Relaxed structures from a DFT study of 1,3-dimethylimidazol-2-ylidene adsorbed on bare monoclinic WO3(001)

They can include metastable forms and reference structures, such as a clean host or a free molecule. Learned potentials proposed many of the starting structures, and made any amorphous part.

A slab (C5H8N2O96W32), relaxed in r2SCAN+rVV10 with the first 64 atoms held:
143
Lattice="10.4162 0 0 -0.0416 10.4161 0 0 0 37" pbc="T T F"
O 4.424 1.112 5
O 9.318 1.441 5.007
O 9.612 6.32 5
O 4.089 6.649 5.007
W 4.149 1.048 6.661
W 9.277 1.123 6.662
O 8.126 4.812 6.746
O 2.88 4.854 6.699
W 4.048 6.331 6.662
W 9.336 6.256 6.661
O 2.897 10.02 6.746
O 8.067 10.062 6.699
O 2.665 2.281 6.782
O 5.561 5.127 6.781
O 7.852 7.489 6.782
O 0.332 10.335 6.781
O 7.856 2.3 7.171
O 0.109 2.528 7.24
O 5.28 2.561 7.194
O 0.368 5.108 7.168
O 2.628 7.508 7.171
O 5.297 7.737 7.24
O 0.051 7.769 7.194
O 5.555 10.316 7.168
W 1.564 3.659 7.407
W 6.673 3.763 7.408
W 6.751 8.867 7.407
W 1.444 8.971 7.408
O 9.296 0.739 8.964
O 3.805 1.02 8.976
O 4.067 5.947 8.964
O 8.992 6.228 8.976
O 1.916 3.687 9.095
O 6.723 4.072 9.104
O 7.103 8.895 9.095
O 1.494 9.28 9.104
W 4.215 0.994 10.665
W 9.344 1.102 10.664
O 0.459 2.131 10.727
O 5.624 2.179 10.667
O 8.207 2.538 10.728
O 0.05 4.708 10.725
W 9.402 6.202 10.665
W 4.115 6.31 10.664
O 5.646 7.339 10.727
O 0.395 7.387 10.667
O 2.978 7.746 10.728
O 5.237 9.916 10.725
O 3.039 2.491 11.233
O 5.211 4.751 11.222
O 2.626 5.152 11.223
O 8.226 7.699 11.233
O -0.018 9.959 11.222
O 7.813 10.36 11.223
W 1.601 3.622 11.293
W 6.707 3.693 11.293
O 7.883 5.107 11.284
W 6.788 8.83 11.293
W 1.478 8.902 11.293
O 2.654 10.315 11.284
O 4.554 1.029 12.857
O 9.432 1.367 12.868
O 9.741 6.237 12.857
O 4.203 6.575 12.868
O 6.738 3.241 12.974
O 1.213 3.599 12.99
O 1.514 8.467 13.001
O 6.394 8.799 12.988
W 4.177 1.009 14.557
W 9.457 0.953 14.558
O 2.724 2.135 14.617
O 3.07 4.732 14.594
O 8.324 4.654 14.589
O 5.751 5.078 14.593
W 4.267 6.141 14.553
W 9.339 6.177 14.551
O 7.914 7.335 14.619
O 3.088 9.884 14.632
O 8.253 9.93 14.566
O 0.515 10.294 14.633
O 7.961 2.08 15.125
O 5.294 2.496 15.12
O 0.48 5.127 15.124
O 2.725 7.307 15.095
O 0.079 7.713 15.11
W 1.594 8.726 15.062
O 5.668 10.328 15.112
O 0.133 2.449 15.156
W 6.826 3.526 15.176
W 1.561 3.626 15.188
O 5.325 7.65 15.169
W 6.753 8.838 15.187
O 9.462 0.561 16.72
O 3.846 0.944 16.747
O 4.256 5.783 16.734
O 8.997 6.139 16.709
O 1.932 3.567 16.885
O 6.865 3.926 16.864
O 7.138 8.823 16.881
O 1.662 9.079 16.891
W 9.416 0.907 18.413
W 4.182 1.009 18.441
W 4.264 6.079 18.436
W 9.331 6.167 18.402
O 8.046 2.16 18.575
O 5.4 2.39 18.63
O 0.201 7.557 18.592
O 0.365 4.984 18.655
O 2.855 7.367 18.719
O 5.429 7.535 18.664
O 5.557 10.22 18.741
O 0.206 2.304 18.752
W 1.636 8.785 18.761
O 0.378 10.167 19.005
O 2.853 2.143 19.142
O 3.022 4.83 19.093
O 8.271 4.795 19.109
O 5.604 4.99 19.128
O 8.07 7.378 19.097
O 3.029 9.984 19.088
W 6.849 3.529 19.193
W 1.571 3.591 19.206
W 6.763 8.796 19.226
O 8.217 10.069 19.187
O 1.476 8.508 20.795
O 6.875 3.2 20.857
O 1.304 3.666 20.885
O 6.49 8.759 20.898
H 0.477 6.214 20.997
H 1.574 0.659 21.082
H 9.137 6.001 21.302
H 0.105 1.555 21.495
C 0.436 8.744 21.501
C 10.077 6.392 21.695
C 0.793 0.78 21.828
N 9.959 7.82 21.923
N 0.039 9.939 21.985
H 10.31 5.876 22.626
C 8.979 8.449 22.666
C 9.285 9.765 22.703
H 1.231 1.081 22.779
H 8.129 7.914 23.046
H 8.803 0.182 23.134

A slab (C5H8N2O96W32), relaxed in r2SCAN+rVV10 with the first 64 atoms held:
143
Lattice="10.4162 0 0 -0.0416 10.4161 0 0 0 37" pbc="T T F"
O 4.424 1.112 5
O 9.318 1.441 5.007
O 9.612 6.32 5
O 4.089 6.649 5.007
W 4.149 1.048 6.661
W 9.277 1.123 6.662
O 8.126 4.812 6.746
O 2.88 4.854 6.699
W 4.048 6.331 6.662
W 9.336 6.256 6.661
O 2.897 10.02 6.746
O 8.067 10.062 6.699
O 2.665 2.281 6.782
O 5.561 5.127 6.781
O 7.852 7.489 6.782
O 0.332 10.335 6.781
O 7.856 2.3 7.171
O 0.109 2.528 7.24
O 5.28 2.561 7.194
O 0.368 5.108 7.168
O 2.628 7.508 7.171
O 5.297 7.737 7.24
O 0.051 7.769 7.194
O 5.555 10.316 7.168
W 1.564 3.659 7.407
W 6.673 3.763 7.408
W 6.751 8.867 7.407
W 1.444 8.971 7.408
O 9.296 0.739 8.964
O 3.805 1.02 8.976
O 4.067 5.947 8.964
O 8.992 6.228 8.976
O 1.916 3.687 9.095
O 6.723 4.072 9.104
O 7.103 8.895 9.095
O 1.494 9.28 9.104
W 4.215 0.994 10.665
W 9.344 1.102 10.664
O 0.459 2.131 10.727
O 5.624 2.179 10.667
O 8.207 2.538 10.728
O 0.05 4.708 10.725
W 9.402 6.202 10.665
W 4.115 6.31 10.664
O 5.646 7.339 10.727
O 0.395 7.387 10.667
O 2.978 7.746 10.728
O 5.237 9.916 10.725
O 3.039 2.491 11.233
O 5.211 4.751 11.222
O 2.626 5.152 11.223
O 8.226 7.699 11.233
O -0.018 9.959 11.222
O 7.813 10.36 11.223
W 1.601 3.622 11.293
W 6.707 3.693 11.293
O 7.883 5.107 11.284
W 6.788 8.83 11.293
W 1.478 8.902 11.293
O 2.654 10.315 11.284
O 4.554 1.029 12.857
O 9.432 1.367 12.868
O 9.741 6.237 12.857
O 4.203 6.575 12.868
O 6.738 3.243 12.975
O 1.214 3.599 12.99
O 1.514 8.468 13.001
O 6.396 8.798 12.988
W 4.178 1.011 14.558
W 9.456 0.956 14.559
O 2.724 2.134 14.62
O 3.069 4.733 14.595
O 8.323 4.655 14.59
O 5.749 5.079 14.599
W 4.265 6.145 14.554
W 9.339 6.179 14.551
O 7.913 7.335 14.621
O 3.088 9.884 14.634
O 8.254 9.93 14.569
O 0.515 10.294 14.633
O 7.96 2.08 15.125
O 5.294 2.498 15.118
O 0.48 5.127 15.124
O 2.723 7.308 15.095
O 0.078 7.715 15.111
W 1.593 8.73 15.062
O 5.67 10.33 15.109
O 0.133 2.45 15.158
W 6.827 3.53 15.178
W 1.563 3.628 15.189
O 5.323 7.652 15.168
W 6.753 8.839 15.187
O 9.467 0.56 16.72
O 3.858 0.94 16.747
O 4.251 5.79 16.737
O 8.997 6.134 16.711
O 1.937 3.575 16.886
O 6.867 3.923 16.867
O 7.131 8.823 16.883
O 1.66 9.084 16.893
W 9.444 0.889 18.416
W 4.208 0.991 18.438
W 4.278 6.059 18.443
W 9.349 6.154 18.4
O 5.614 2.183 18.597
O 8.27 2.329 18.589
O 0.401 7.353 18.551
O 0.207 4.785 18.667
O 5.627 7.341 18.704
O 3.056 7.532 18.732
O 0.416 2.106 18.767
W 1.654 8.763 18.757
O 5.399 10.02 18.762
O 0.209 9.954 19.02
O 3.06 2.309 19.131
O 5.44 4.778 19.119
O 2.864 4.997 19.08
O 8.108 4.963 19.141
O 8.274 7.537 19.087
O 2.854 10.152 19.098
W 6.881 3.507 19.194
W 1.594 3.57 19.205
W 6.792 8.773 19.231
O 8.062 10.224 19.151
O 1.51 8.454 20.788
O 6.917 3.169 20.855
O 1.336 3.617 20.888
O 6.559 8.72 20.909
H 1.568 0.614 21.018
H 0.526 6.164 21.013
H 9.182 5.963 21.306
H 0.124 1.502 21.526
C 0.485 8.689 21.515
C 10.125 6.338 21.709
C 0.835 0.728 21.811
N 10.02 7.764 21.958
N 0.094 9.884 22.004
H 10.347 5.807 22.634
H 1.333 1.026 22.734
C 9.053 8.393 22.718
C 9.357 9.709 22.746
H 8.212 7.856 23.118
H 8.882 0.127 23.186

A slab (C5H8N2O96W32), relaxed in r2SCAN+rVV10 with the first 64 atoms held:
143
Lattice="10.4162 0 0 -0.0416 10.4161 0 0 0 37" pbc="T T F"
O 4.424 1.112 5
O 9.318 1.441 5.007
O 9.612 6.32 5
O 4.089 6.649 5.007
W 4.149 1.048 6.661
W 9.277 1.123 6.662
O 8.126 4.812 6.746
O 2.88 4.854 6.699
W 4.048 6.331 6.662
W 9.336 6.256 6.661
O 2.897 10.02 6.746
O 8.067 10.062 6.699
O 2.665 2.281 6.782
O 5.561 5.127 6.781
O 7.852 7.489 6.782
O 0.332 10.335 6.781
O 7.856 2.3 7.171
O 0.109 2.528 7.24
O 5.28 2.561 7.194
O 0.368 5.108 7.168
O 2.628 7.508 7.171
O 5.297 7.737 7.24
O 0.051 7.769 7.194
O 5.555 10.316 7.168
W 1.564 3.659 7.407
W 6.673 3.763 7.408
W 6.751 8.867 7.407
W 1.444 8.971 7.408
O 9.296 0.739 8.964
O 3.805 1.02 8.976
O 4.067 5.947 8.964
O 8.992 6.228 8.976
O 1.916 3.687 9.095
O 6.723 4.072 9.104
O 7.103 8.895 9.095
O 1.494 9.28 9.104
W 4.215 0.994 10.665
W 9.344 1.102 10.664
O 0.459 2.131 10.727
O 5.624 2.179 10.667
O 8.207 2.538 10.728
O 0.05 4.708 10.725
W 9.402 6.202 10.665
W 4.115 6.31 10.664
O 5.646 7.339 10.727
O 0.395 7.387 10.667
O 2.978 7.746 10.728
O 5.237 9.916 10.725
O 3.039 2.491 11.233
O 5.211 4.751 11.222
O 2.626 5.152 11.223
O 8.226 7.699 11.233
O -0.018 9.959 11.222
O 7.813 10.36 11.223
W 1.601 3.622 11.293
W 6.707 3.693 11.293
O 7.883 5.107 11.284
W 6.788 8.83 11.293
W 1.478 8.902 11.293
O 2.654 10.315 11.284
O 4.554 1.029 12.857
O 9.432 1.367 12.868
O 9.741 6.237 12.857
O 4.203 6.575 12.868
O 6.748 3.243 12.975
O 1.212 3.593 12.989
O 1.529 8.473 13.001
O 6.403 8.794 12.99
W 4.27 6.131 14.55
W 4.19 1.02 14.56
W 9.46 0.95 14.559
O 2.726 2.131 14.622
O 3.075 4.726 14.576
O 8.338 4.658 14.614
O 5.764 5.081 14.579
W 9.357 6.186 14.556
O 7.917 7.327 14.649
O 8.261 9.925 14.578
O 0.519 10.302 14.636
O 3.091 9.887 14.659
O 7.961 2.079 15.127
O 5.299 2.505 15.114
O 0.497 5.132 15.111
O 2.729 7.305 15.113
O 0.083 7.722 15.073
W 1.606 8.73 15.067
O 5.676 10.332 15.097
O 0.132 2.454 15.162
W 6.842 3.535 15.178
W 1.564 3.623 15.186
O 5.322 7.652 15.165
W 6.75 8.833 15.189
O 9.463 0.577 16.734
O 3.879 0.941 16.745
O 4.285 5.736 16.698
O 9.105 6.164 16.741
O 1.947 3.582 16.881
O 6.879 3.933 16.867
O 7.104 8.833 16.89
O 1.588 9.056 16.904
W 9.439 0.905 18.43
W 4.228 1.002 18.436
W 4.26 6.064 18.393
W 9.382 6.155 18.447
O 3.043 7.533 18.514
O 5.638 2.182 18.587
O 8.282 2.353 18.612
O 0.219 4.767 18.684
O 5.598 7.341 18.732
O 0.433 2.102 18.769
O 0.414 7.334 18.814
W 1.653 8.792 18.777
O 5.392 10.019 18.781
O 8.251 7.55 19.03
O 0.205 9.956 19.028
O 3.085 2.319 19.114
O 5.44 4.783 19.09
O 2.869 5.016 19.089
O 2.856 10.157 19.098
O 8.052 10.231 19.147
W 6.88 3.533 19.198
W 1.607 3.557 19.217
O 8.125 4.985 19.179
W 6.787 8.77 19.222
O 1.805 8.465 20.796
O 6.871 3.203 20.86
O 1.391 3.584 20.9
O 6.585 8.701 20.91
H 9.645 8.662 20.969
H 4.03 7.365 21.138
H 4.054 5.583 21.374
C 1.49 7.487 21.549
H 8.631 7.428 21.727
C 3.776 6.544 21.809
C 9.507 8.058 21.862
N 2.347 6.577 22.063
N 0.267 7.223 22.056
H 4.32 6.688 22.742
H 9.361 8.707 22.726
C 1.65 5.731 22.904
C 0.36 6.133 22.903
H 2.122 4.885 23.366
H 9.909 5.721 23.385

A slab (C5H8N2O96W32), relaxed in r2SCAN+rVV10 with the first 64 atoms held:
143
Lattice="10.4162 0 0 -0.0416 10.4161 0 0 0 37" pbc="T T F"
O 4.424 1.112 5
O 9.318 1.441 5.007
O 9.612 6.32 5
O 4.089 6.649 5.007
W 4.149 1.048 6.661
W 9.277 1.123 6.662
O 8.126 4.812 6.746
O 2.88 4.854 6.699
W 4.048 6.331 6.662
W 9.336 6.256 6.661
O 2.897 10.02 6.746
O 8.067 10.062 6.699
O 2.665 2.281 6.782
O 5.561 5.127 6.781
O 7.852 7.489 6.782
O 0.332 10.335 6.781
O 7.856 2.3 7.171
O 0.109 2.528 7.24
O 5.28 2.561 7.194
O 0.368 5.108 7.168
O 2.628 7.508 7.171
O 5.297 7.737 7.24
O 0.051 7.769 7.194
O 5.555 10.316 7.168
W 1.564 3.659 7.407
W 6.673 3.763 7.408
W 6.751 8.867 7.407
W 1.444 8.971 7.408
O 9.296 0.739 8.964
O 3.805 1.02 8.976
O 4.067 5.947 8.964
O 8.992 6.228 8.976
O 1.916 3.687 9.095
O 6.723 4.072 9.104
O 7.103 8.895 9.095
O 1.494 9.28 9.104
W 4.215 0.994 10.665
W 9.344 1.102 10.664
O 0.459 2.131 10.727
O 5.624 2.179 10.667
O 8.207 2.538 10.728
O 0.05 4.708 10.725
W 9.402 6.202 10.665
W 4.115 6.31 10.664
O 5.646 7.339 10.727
O 0.395 7.387 10.667
O 2.978 7.746 10.728
O 5.237 9.916 10.725
O 3.039 2.491 11.233
O 5.211 4.751 11.222
O 2.626 5.152 11.223
O 8.226 7.699 11.233
O -0.018 9.959 11.222
O 7.813 10.36 11.223
W 1.601 3.622 11.293
W 6.707 3.693 11.293
O 7.883 5.107 11.284
W 6.788 8.83 11.293
W 1.478 8.902 11.293
O 2.654 10.315 11.284
O 4.554 1.029 12.857
O 9.432 1.367 12.868
O 9.741 6.237 12.857
O 4.203 6.575 12.868
O 6.75 3.267 12.979
O 1.207 3.604 13.011
O 1.512 8.475 12.979
O 6.372 8.81 12.984
W 9.329 6.252 14.549
O 8.239 9.927 14.544
W 9.44 0.926 14.553
W 4.178 1.011 14.557
O 2.711 2.133 14.609
O 3.06 4.714 14.579
O 5.726 5.09 14.638
W 4.237 6.165 14.56
O 7.876 7.348 14.551
O 3.087 9.895 14.645
O 8.318 4.695 14.66
O 0.494 10.298 14.651
O 7.966 2.093 15.116
O 0.135 2.466 15.149
O 5.299 2.502 15.083
W 1.531 3.635 15.065
O 0.487 5.119 15.117
O 2.724 7.291 15.097
O 0.062 7.71 15.096
O 5.669 10.336 15.131
W 6.832 3.546 15.19
O 5.305 7.659 15.184
W 1.608 8.752 15.188
W 6.73 8.838 15.174
O 9.446 0.59 16.735
O 3.869 0.981 16.733
O 4.194 5.772 16.745
O 8.991 6.245 16.702
O 7.183 8.786 16.848
O 1.933 3.567 16.879
O 6.824 3.863 16.9
O 1.66 9.062 16.898
W 4.194 0.931 18.43
W 9.42 0.874 18.439
W 4.24 6.115 18.439
W 9.329 6.21 18.394
O 0.368 4.982 18.505
O 5.45 7.508 18.579
O 5.58 10.161 18.56
O 8.049 2.148 18.672
O 0.193 2.346 18.749
O 0.193 7.546 18.727
W 1.609 3.57 18.753
O 2.873 7.354 18.792
O 5.388 2.313 18.854
O 2.811 2.162 18.994
O 2.974 4.811 19.105
O 8.268 4.811 19.062
O 5.554 4.968 19.147
O 8.05 7.372 19.118
O 0.366 10.194 19.05
W 6.849 3.53 19.229
W 1.609 8.748 19.233
W 6.763 8.78 19.187
O 3.059 10.018 19.161
O 8.201 10.042 19.152
O 1.272 3.704 20.778
O 6.405 8.796 20.843
H 3.917 3.279 20.892
O 6.938 3.326 20.913
O 1.533 8.53 20.917
H 9.639 5.112 21.166
H 9.994 6.88 21.208
C 1.715 4.594 21.581
C 10.044 5.935 21.753
C 3.999 3.667 21.903
H 4.965 4.152 22.01
N 2.949 4.648 22.123
N 1.01 5.636 22.076
H 3.912 2.851 22.622
H 9.464 6.026 22.67
C 1.819 6.36 22.931
C 3.021 5.744 22.963
H 1.478 7.271 23.386
H 3.93 5.997 23.478

A slab (C5H8N2O96W32), relaxed in r2SCAN+rVV10 with the first 64 atoms held:
143
Lattice="10.4162 0 0 -0.0416 10.4161 0 0 0 37" pbc="T T F"
O 4.424 1.112 5
O 9.318 1.441 5.007
O 9.612 6.32 5
O 4.089 6.649 5.007
W 4.149 1.048 6.661
W 9.277 1.123 6.662
O 8.126 4.812 6.746
O 2.88 4.854 6.699
W 4.048 6.331 6.662
W 9.336 6.256 6.661
O 2.897 10.02 6.746
O 8.067 10.062 6.699
O 2.665 2.281 6.782
O 5.561 5.127 6.781
O 7.852 7.489 6.782
O 0.332 10.335 6.781
O 7.856 2.3 7.171
O 0.109 2.528 7.24
O 5.28 2.561 7.194
O 0.368 5.108 7.168
O 2.628 7.508 7.171
O 5.297 7.737 7.24
O 0.051 7.769 7.194
O 5.555 10.316 7.168
W 1.564 3.659 7.407
W 6.673 3.763 7.408
W 6.751 8.867 7.407
W 1.444 8.971 7.408
O 9.296 0.739 8.964
O 3.805 1.02 8.976
O 4.067 5.947 8.964
O 8.992 6.228 8.976
O 1.916 3.687 9.095
O 6.723 4.072 9.104
O 7.103 8.895 9.095
O 1.494 9.28 9.104
W 4.215 0.994 10.665
W 9.344 1.102 10.664
O 0.459 2.131 10.727
O 5.624 2.179 10.667
O 8.207 2.538 10.728
O 0.05 4.708 10.725
W 9.402 6.202 10.665
W 4.115 6.31 10.664
O 5.646 7.339 10.727
O 0.395 7.387 10.667
O 2.978 7.746 10.728
O 5.237 9.916 10.725
O 3.039 2.491 11.233
O 5.211 4.751 11.222
O 2.626 5.152 11.223
O 8.226 7.699 11.233
O -0.018 9.959 11.222
O 7.813 10.36 11.223
W 1.601 3.622 11.293
W 6.707 3.693 11.293
O 7.883 5.107 11.284
W 6.788 8.83 11.293
W 1.478 8.902 11.293
O 2.654 10.315 11.284
O 4.554 1.029 12.857
O 9.432 1.367 12.868
O 9.741 6.237 12.857
O 4.203 6.575 12.868
O 6.741 3.264 12.977
O 1.166 3.579 13.007
O 1.506 8.479 12.98
O 6.38 8.8 12.985
O 3.041 4.724 14.515
W 4.227 0.997 14.565
W 9.409 0.956 14.569
O 2.718 2.128 14.611
O 5.699 5.079 14.649
W 4.212 6.194 14.563
W 9.367 6.242 14.557
O 7.888 7.339 14.586
O 8.228 9.933 14.561
O 8.303 4.699 14.653
O 3.074 9.902 14.651
O 0.463 10.289 14.683
W 1.555 3.606 14.972
O 7.964 2.106 15.114
O 5.303 2.483 15.096
O 0.476 5.088 15.096
O 2.721 7.3 15.102
O 0.069 7.692 15.11
O 5.659 10.308 15.125
O 0.154 2.446 15.194
W 6.823 3.59 15.192
O 5.311 7.646 15.193
W 1.6 8.792 15.192
W 6.759 8.807 15.185
O 4.176 5.719 16.744
O 8.994 6.172 16.721
O 9.393 0.568 16.805
O 3.836 0.963 16.76
O 2.075 3.654 16.81
O 6.818 3.889 16.902
O 7.169 8.779 16.87
O 1.653 9.086 16.905
O 0.481 2.157 18.409
W 4.237 6.072 18.436
W 9.335 6.172 18.41
W 4.185 0.904 18.451
W 9.422 0.877 18.51
O 8.228 2.323 18.637
W 1.675 3.549 18.58
O 0.229 4.759 18.593
O 0.366 7.337 18.626
O 5.627 7.285 18.609
O 5.384 9.945 18.585
O 3.047 7.5 18.666
O 5.569 2.115 18.772
O 3.016 2.339 19.073
O 5.384 4.758 19.143
O 8.104 4.948 19.129
O 8.245 7.518 19.102
O 0.216 9.979 19.088
O 8.011 10.181 19.128
W 6.842 3.498 19.229
O 2.796 4.975 19.15
W 1.618 8.694 19.184
W 6.769 8.741 19.181
O 2.883 10.157 19.216
O 9.836 1.61 20.754
O 1.609 8.315 20.843
O 6.432 8.721 20.841
O 6.918 3.246 20.903
H 9.598 4.235 20.856
N 1.078 3.315 20.968
H 0.561 5.353 21.122
C 0.494 2.004 21.203
C 0.121 4.39 21.379
C 2.289 3.334 21.733
H 2.94 4.189 21.688
N 1.33 1.351 22.03
H 0.151 10.045 22.113
C 2.426 2.158 22.345
H 10.381 4.33 22.457
H 1.832 9.838 22.609
C 1.014 0.083 22.659
H 3.229 1.78 22.955
H 0.723 0.256 23.697

A slab (C5H8N2O96W32), relaxed in r2SCAN+rVV10 with the first 64 atoms held:
143
Lattice="10.4162 0 0 -0.0416 10.4161 0 0 0 37" pbc="T T F"
O 4.424 1.112 5
O 9.318 1.441 5.007
O 9.612 6.32 5
O 4.089 6.649 5.007
W 4.149 1.048 6.661
W 9.277 1.123 6.662
O 8.126 4.812 6.746
O 2.88 4.854 6.699
W 4.048 6.331 6.662
W 9.336 6.256 6.661
O 2.897 10.02 6.746
O 8.067 10.062 6.699
O 2.665 2.281 6.782
O 5.561 5.127 6.781
O 7.852 7.489 6.782
O 0.332 10.335 6.781
O 7.856 2.3 7.171
O 0.109 2.528 7.24
O 5.28 2.561 7.194
O 0.368 5.108 7.168
O 2.628 7.508 7.171
O 5.297 7.737 7.24
O 0.051 7.769 7.194
O 5.555 10.316 7.168
W 1.564 3.659 7.407
W 6.673 3.763 7.408
W 6.751 8.867 7.407
W 1.444 8.971 7.408
O 9.296 0.739 8.964
O 3.805 1.02 8.976
O 4.067 5.947 8.964
O 8.992 6.228 8.976
O 1.916 3.687 9.095
O 6.723 4.072 9.104
O 7.103 8.895 9.095
O 1.494 9.28 9.104
W 4.215 0.994 10.665
W 9.344 1.102 10.664
O 0.459 2.131 10.727
O 5.624 2.179 10.667
O 8.207 2.538 10.728
O 0.05 4.708 10.725
W 9.402 6.202 10.665
W 4.115 6.31 10.664
O 5.646 7.339 10.727
O 0.395 7.387 10.667
O 2.978 7.746 10.728
O 5.237 9.916 10.725
O 3.039 2.491 11.233
O 5.211 4.751 11.222
O 2.626 5.152 11.223
O 8.226 7.699 11.233
O -0.018 9.959 11.222
O 7.813 10.36 11.223
W 1.601 3.622 11.293
W 6.707 3.693 11.293
O 7.883 5.107 11.284
W 6.788 8.83 11.293
W 1.478 8.902 11.293
O 2.654 10.315 11.284
O 4.554 1.029 12.857
O 9.432 1.367 12.868
O 9.741 6.237 12.857
O 4.203 6.575 12.868
O 6.738 3.261 12.977
O 1.222 3.588 12.989
O 1.512 8.477 13.005
O 6.404 8.79 12.987
W 4.242 1.024 14.568
W 9.416 1.008 14.568
O 3.054 4.739 14.617
O 8.307 4.681 14.631
O 5.71 5.074 14.645
W 4.231 6.191 14.563
W 9.397 6.189 14.561
O 8.236 9.943 14.594
O 2.738 2.129 14.655
O 7.925 7.335 14.656
O 3.07 9.898 14.668
O 0.479 10.279 14.678
W 1.592 8.785 15.037
O 7.951 2.103 15.115
O 5.31 2.49 15.119
O 0.465 5.093 15.12
O 2.716 7.319 15.094
O 0.09 7.699 15.117
O 5.655 10.3 15.106
O 0.141 2.433 15.169
W 1.604 3.601 15.202
W 6.827 3.6 15.197
O 5.327 7.64 15.177
W 6.793 8.812 15.202
O 9.43 0.569 16.744
O 9.016 6.147 16.75
O 3.872 0.938 16.775
O 4.218 5.798 16.775
O 1.94 3.574 16.914
O 6.861 3.917 16.907
O 7.123 8.814 16.913
O 1.651 9.068 16.924
W 9.441 0.883 18.436
W 9.361 6.157 18.433
W 4.216 0.987 18.46
W 4.263 6.058 18.473
O 5.646 2.148 18.626
O 8.304 2.353 18.648
O 0.426 7.322 18.615
O 0.451 2.069 18.744
O 0.18 4.75 18.681
O 5.643 7.308 18.724
W 1.659 8.775 18.749
O 3.078 7.562 18.765
O 5.368 9.984 18.777
O 0.17 9.923 19.033
O 3.092 2.338 19.136
O 5.406 4.747 19.129
O 2.826 5.025 19.115
O 8.297 7.559 19.107
O 2.819 10.189 19.123
W 6.884 3.514 19.205
W 1.594 3.555 19.194
O 8.083 4.991 19.174
W 6.792 8.764 19.229
O 8.028 10.241 19.159
O 1.525 8.484 20.807
O 6.901 3.187 20.869
O 1.32 3.565 20.875
O 6.555 8.712 20.907
H 0.709 6.138 21.028
H 1.435 0.622 21.065
H 9.391 5.793 21.325
H 10.325 1.419 21.489
C 0.483 8.647 21.524
C 10.299 6.249 21.726
C 0.658 0.7 21.82
N 10.082 7.663 21.966
N 0.002 9.813 22.009
H 0.146 5.74 22.653
C 9.067 8.222 22.717
C 9.275 9.557 22.743
H 1.09 1.051 22.757
H 8.265 7.627 23.114
H 8.693 10.351 23.174

A slab (C5H8N2O96W32), relaxed in r2SCAN+rVV10 with the first 64 atoms held:
143
Lattice="10.4162 0 0 -0.0416 10.4161 0 0 0 37" pbc="T T F"
O 4.424 1.112 5
O 9.318 1.441 5.007
O 9.612 6.32 5
O 4.089 6.649 5.007
W 4.149 1.048 6.661
W 9.277 1.123 6.662
O 8.126 4.812 6.746
O 2.88 4.854 6.699
W 4.048 6.331 6.662
W 9.336 6.256 6.661
O 2.897 10.02 6.746
O 8.067 10.062 6.699
O 2.665 2.281 6.782
O 5.561 5.127 6.781
O 7.852 7.489 6.782
O 0.332 10.335 6.781
O 7.856 2.3 7.171
O 0.109 2.528 7.24
O 5.28 2.561 7.194
O 0.368 5.108 7.168
O 2.628 7.508 7.171
O 5.297 7.737 7.24
O 0.051 7.769 7.194
O 5.555 10.316 7.168
W 1.564 3.659 7.407
W 6.673 3.763 7.408
W 6.751 8.867 7.407
W 1.444 8.971 7.408
O 9.296 0.739 8.964
O 3.805 1.02 8.976
O 4.067 5.947 8.964
O 8.992 6.228 8.976
O 1.916 3.687 9.095
O 6.723 4.072 9.104
O 7.103 8.895 9.095
O 1.494 9.28 9.104
W 4.215 0.994 10.665
W 9.344 1.102 10.664
O 0.459 2.131 10.727
O 5.624 2.179 10.667
O 8.207 2.538 10.728
O 0.05 4.708 10.725
W 9.402 6.202 10.665
W 4.115 6.31 10.664
O 5.646 7.339 10.727
O 0.395 7.387 10.667
O 2.978 7.746 10.728
O 5.237 9.916 10.725
O 3.039 2.491 11.233
O 5.211 4.751 11.222
O 2.626 5.152 11.223
O 8.226 7.699 11.233
O -0.018 9.959 11.222
O 7.813 10.36 11.223
W 1.601 3.622 11.293
W 6.707 3.693 11.293
O 7.883 5.107 11.284
W 6.788 8.83 11.293
W 1.478 8.902 11.293
O 2.654 10.315 11.284
O 4.554 1.029 12.857
O 9.432 1.367 12.868
O 9.741 6.237 12.857
O 4.203 6.575 12.868
O 6.738 3.269 12.977
O 1.167 3.575 13.007
O 1.504 8.485 12.98
O 6.39 8.796 12.986
O 3.031 4.734 14.532
W 4.257 0.981 14.569
W 9.401 0.987 14.575
O 2.726 2.131 14.631
W 4.205 6.229 14.57
W 9.394 6.228 14.561
O 7.906 7.34 14.609
O 8.224 9.945 14.581
O 8.29 4.707 14.665
O 5.679 5.073 14.667
O 3.063 9.911 14.663
O 0.447 10.285 14.703
W 1.582 3.594 14.96
O 7.963 2.118 15.116
O 5.309 2.471 15.106
O 0.468 5.073 15.102
O 2.723 7.316 15.104
O 0.077 7.682 15.119
O 5.655 10.29 15.123
O 0.16 2.439 15.2
W 6.81 3.613 15.204
O 5.324 7.64 15.195
W 1.587 8.816 15.204
W 6.796 8.795 15.195
O 8.997 6.168 16.741
O 9.384 0.574 16.829
O 3.836 0.963 16.776
O 2.071 3.652 16.828
O 4.162 5.724 16.761
O 6.806 3.894 16.921
O 7.171 8.777 16.891
O 1.643 9.089 16.926
O 0.487 2.148 18.432
W 4.229 6.078 18.448
W 9.339 6.168 18.425
W 4.185 0.904 18.462
W 9.415 0.887 18.528
O 8.23 2.337 18.643
W 1.678 3.547 18.583
O 0.216 4.744 18.616
O 0.374 7.328 18.631
O 5.633 7.276 18.614
O 5.373 9.938 18.598
O 3.055 7.515 18.679
O 5.571 2.112 18.774
O 3.02 2.345 19.089
O 8.094 4.957 19.146
O 8.255 7.523 19.116
O 0.203 9.976 19.108
O 7.998 10.191 19.145
W 6.835 3.508 19.229
O 5.371 4.756 19.159
O 2.784 4.984 19.161
W 1.611 8.703 19.183
W 6.773 8.739 19.18
O 2.87 10.168 19.227
O 9.815 1.621 20.771
O 1.604 8.315 20.841
O 6.429 8.709 20.839
O 6.908 3.244 20.902
H 9.61 4.246 20.885
N 1.077 3.302 20.999
H 0.588 5.347 21.14
C 0.478 1.999 21.222
C 0.136 4.392 21.405
H 2.951 4.147 21.722
C 2.288 3.3 21.761
N 1.306 1.327 22.043
H 0.107 10.033 22.108
C 2.413 2.117 22.363
H 10.397 4.341 22.483
H 1.779 9.808 22.629
C 0.967 0.062 22.667
H 3.212 1.723 22.967
H 0.66 0.238 23.7
